Crystal record: CaZn5P4 (P-3m1)

This crystal was derived from CaMg5P4 (P-3m1; itself a constructed crystal) by replacing Mg by Zn.

Method
Structure relaxed by r2SCAN in our DFT code. Relaxed separately: PBEsol (VASP), the machine-learned potential PET-OMat-S and LDA (our DFT code).

Computing times, on virtual CPUs of a shared Intel Xeon server
Method | k-points | One run
r2SCAN (our DFT code) | 10×10×3 | 3 min on 1 CPU
r2SCAN (VASP) | 10×10×3 | not given
PBEsol (VASP) | 10×10×3 | not given
LDA (our DFT code) | 10×10×3 | 67 s on 1 CPU
r2SCAN (our DFT code, second run) | 10×10×3 | 2.4 min on 1 CPU
HSE06 (our DFT code) | 10×10×3 | 6.2 min on 12 CPUs
PET-OMat-S | n/a | 1.9 s on 1 CPU
One run is the wall time to compute the 10-atom cell from scratch, at fixed geometry with those k-points, plus any analysis of its bands, orbitals and charges, which differs between methods.

A machine-learned potential finds that this structure, once disturbed, distorts and gains at least 53 meV per atom. The formation energy's elemental references include orthorhombic P. The density of states is a broadened average over interpolated bands, and can be 20% or more from the value at the Fermi level itself.

Structure
data_CaZn5P4
_symmetry_space_group_name_H-M 'P-3m1'
_symmetry_Int_Tables_number 164
_cell_length_a 3.946
_cell_length_b 3.946
_cell_length_c 13.204
_cell_angle_alpha 90
_cell_angle_beta 90
_cell_angle_gamma 120
loop_
_atom_site_label
_atom_site_fract_x
_atom_site_fract_y
_atom_site_fract_z
Zn1 0 0 0.5
Zn2 0.3333 0.6667 0.1948
Zn3 0.6667 0.3333 0.3262
P1 0.3333 0.6667 0.3872
P2 0.6667 0.3333 0.137
Ca1 0 0 0

Properties
Method | Formation energy (eV/atom) | Volume per atom (Å³) | Density of states at E_F (states/eV per atom)
r2SCAN | −0.480 | 17.80 | 0.05
PBEsol | −0.380 | 17.37 | 0.12
PET-OMat-S | −0.383 | 18.23 | n/a
LDA | −0.395 | 16.77 | 0.12

It has no band gap in r2SCAN, and the states at the Fermi level are mainly P p and Zn s.

Stability
At 0 K, PET-OMat-S finds it unstable against strain.